Relaxed structures: Pm-3m ZrRu(111) on P4/mmm FePt(101)

2 cells of ZrRu(111) on 3 of FePt(101), with [10-1] along [10-1]; the film is strained by +2.6% and +0.0% in the plane and −1.4% along its normal. The learned potential PET-MAD placed the film on the substrate, for up to three pairs of terminations. DFT then relaxed up to 6 Å on each side of the interface, with the rest of the substrate held and the rest of the film rigid, and the same atoms of each slab alone.

The interface (18 Fe, 18 Pt, 14 Ru and 14 Zr atoms), relaxed in r2SCAN+rVV10:
64
Lattice="0 4.6038 0 -8.1816 0 0 0 0 38.4" pbc="T T F"
Fe -5.454 1.13 6.876
Fe -2.727 1.13 6.876
Fe 0 1.13 6.876
Pt -6.818 3.432 6.876
Pt -4.091 3.432 6.876
Pt -1.364 3.432 6.876
Pt -6.818 0.444 9.074
Pt -4.091 0.444 9.074
Pt -1.364 0.444 9.074
Fe -5.454 2.746 9.074
Fe -2.727 2.746 9.074
Fe 0 2.746 9.074
Pt -6.818 2.059 11.271
Pt -4.091 2.059 11.271
Pt -1.364 2.059 11.271
Fe -5.454 4.361 11.271
Fe -2.727 4.361 11.271
Fe 0 4.361 11.271
Pt -1.364 3.679 13.441
Fe -8.156 1.403 13.475
Fe -5.466 1.408 13.493
Fe -2.738 1.39 13.451
Pt -6.815 3.713 13.474
Pt -4.095 3.685 13.455
Pt -4.093 0.682 15.637
Pt -1.366 0.681 15.596
Fe -8.177 2.963 15.617
Fe -2.732 2.97 15.639
Pt -6.819 0.699 15.73
Fe -5.47 2.972 15.684
Fe -5.352 0.046 17.815
Pt -1.355 2.249 17.812
Fe -2.692 4.573 17.796
Fe -0.082 4.591 17.775
Pt -4.081 2.293 17.871
Pt -6.83 2.477 17.96
Ru -6.863 0.419 19.799
Ru -2.645 3.145 19.919
Zr -1.31 0.746 20.389
Zr -5.357 2.845 20.363
Ru -4.042 0.645 21.545
Ru -8.131 2.928 21.525
Zr -6.761 0.608 22.344
Zr -2.679 2.96 22.401
Ru -1.319 0.641 23.344
Ru -5.421 2.928 23.336
Zr -4.063 0.64 24.201
Zr -8.138 2.927 24.184
Ru -6.793 0.633 25.156
Ru -2.702 2.935 25.156
Zr -1.338 0.633 26.082
Zr -5.429 2.935 26.082
Ru -4.085 0.63 27.025
Ru -8.176 2.932 27.025
Zr -6.816 0.631 27.954
Zr -2.726 2.933 27.954
Ru -1.375 0.629 28.902
Ru -5.466 2.931 28.902
Zr -4.11 0.629 29.858
Zr -0.019 2.931 29.858
Ru -6.833 0.627 30.591
Ru -2.743 2.929 30.591
Zr -1.423 0.632 31.52
Zr -5.514 2.934 31.52

The strained slab of Pm-3m ZrRu(111) alone (14 Ru and 14 Zr atoms), relaxed in r2SCAN+rVV10:
28
Lattice="0 4.6038 0 -8.1816 0 0 0 0 25.6" pbc="T T F"
Ru -6.887 0.722 6.993
Ru -2.796 3.022 6.993
Zr -1.404 0.722 7.585
Zr -5.494 3.024 7.587
Ru -4.141 0.722 8.555
Ru -0.051 3.024 8.555
Zr -6.873 0.723 9.43
Zr -2.78 3.025 9.43
Ru -1.429 0.723 10.381
Ru -5.52 3.025 10.381
Zr -4.163 0.723 11.281
Zr -0.072 3.025 11.282
Ru -6.901 0.724 12.233
Ru -2.81 3.026 12.233
Zr -1.447 0.724 13.16
Zr -5.537 3.026 13.16
Ru -4.193 0.721 14.103
Ru -0.102 3.023 14.103
Zr -6.925 0.722 15.032
Zr -2.834 3.024 15.032
Ru -1.483 0.72 15.98
Ru -5.574 3.022 15.98
Zr -4.218 0.72 16.936
Zr -0.127 3.022 16.936
Ru -6.942 0.717 17.669
Ru -2.851 3.019 17.669
Zr -1.531 0.723 18.598
Zr -5.622 3.025 18.598

The interface (18 Fe, 18 Pt, 14 Ru and 14 Zr atoms), relaxed in r2SCAN+rVV10:
64
Lattice="0 4.6038 0 -8.1816 0 0 0 0 38.4" pbc="T T F"
Fe -5.454 1.13 6.908
Fe -2.727 1.13 6.908
Fe 0 1.13 6.908
Pt -6.818 3.432 6.908
Pt -4.091 3.432 6.908
Pt -1.364 3.432 6.908
Pt -6.818 0.444 9.105
Pt -4.091 0.444 9.105
Pt -1.364 0.444 9.105
Fe -5.454 2.746 9.105
Fe -2.727 2.746 9.105
Fe 0 2.746 9.105
Pt -6.818 2.059 11.302
Pt -4.091 2.059 11.302
Pt -1.364 2.059 11.302
Fe -5.454 4.361 11.302
Fe -2.727 4.361 11.302
Fe 0 4.361 11.302
Fe -5.415 1.414 13.512
Fe -2.764 1.417 13.52
Fe -0.003 1.4 13.47
Pt -6.821 3.678 13.485
Pt -4.092 3.731 13.499
Pt -1.364 3.691 13.488
Pt -6.823 0.716 15.611
Pt -1.359 0.728 15.631
Fe -5.455 2.977 15.668
Fe -2.733 2.978 15.665
Pt -4.095 0.677 15.793
Fe 0 3.007 15.777
Fe -8.163 0.01 17.749
Fe -5.644 4.516 17.791
Fe -2.542 4.507 17.778
Pt -6.764 2.192 17.941
Pt -1.432 2.208 17.964
Pt -4.09 2.523 17.954
Zr -4.081 0.692 19.826
Zr -8.137 3.059 19.943
Ru -2.693 3.048 20.732
Ru -6.785 0.722 20.775
Zr -1.376 0.744 21.591
Zr -5.421 3.018 21.586
Ru -4.082 0.714 22.569
Ru -0.002 3.041 22.615
Zr -6.813 0.728 23.48
Zr -2.727 3.032 23.479
Ru -1.372 0.733 24.405
Ru -5.454 3.03 24.402
Zr -4.101 0.73 25.332
Zr -0.01 3.032 25.332
Ru -6.828 0.73 26.259
Ru -2.737 3.032 26.259
Zr -1.387 0.73 27.209
Zr -5.478 3.031 27.209
Ru -4.126 0.727 28.133
Ru -0.035 3.029 28.133
Zr -6.862 0.727 29.05
Zr -2.771 3.029 29.05
Ru -1.408 0.725 29.925
Ru -5.499 3.027 29.925
Zr -4.151 0.721 30.909
Zr -0.06 3.023 30.909
Ru -6.88 0.72 31.487
Ru -2.789 3.022 31.487

The strained slab of Pm-3m ZrRu(111) alone (14 Ru and 14 Zr atoms), relaxed in r2SCAN+rVV10:
28
Lattice="0 4.6038 0 -8.1816 0 0 0 0 25.6" pbc="T T F"
Zr -4.1 0.728 7.013
Zr -0.011 3.033 7.013
Ru -6.868 0.728 7.92
Ru -2.777 3.031 7.921
Zr -1.41 0.73 8.69
Zr -5.501 3.03 8.689
Ru -4.138 0.729 9.628
Ru -0.048 3.031 9.629
Zr -6.876 0.729 10.581
Zr -2.786 3.032 10.581
Ru -1.429 0.73 11.525
Ru -5.519 3.032 11.525
Zr -4.163 0.73 12.438
Zr -0.073 3.032 12.438
Ru -6.891 0.73 13.365
Ru -2.8 3.032 13.365
Zr -1.45 0.73 14.315
Zr -5.541 3.032 14.315
Ru -4.189 0.727 15.239
Ru -0.098 3.029 15.239
Zr -6.925 0.727 16.156
Zr -2.834 3.029 16.156
Ru -1.471 0.725 17.031
Ru -5.562 3.027 17.031
Zr -4.214 0.721 18.015
Zr -0.123 3.023 18.015
Ru -6.943 0.721 18.593
Ru -2.852 3.022 18.593
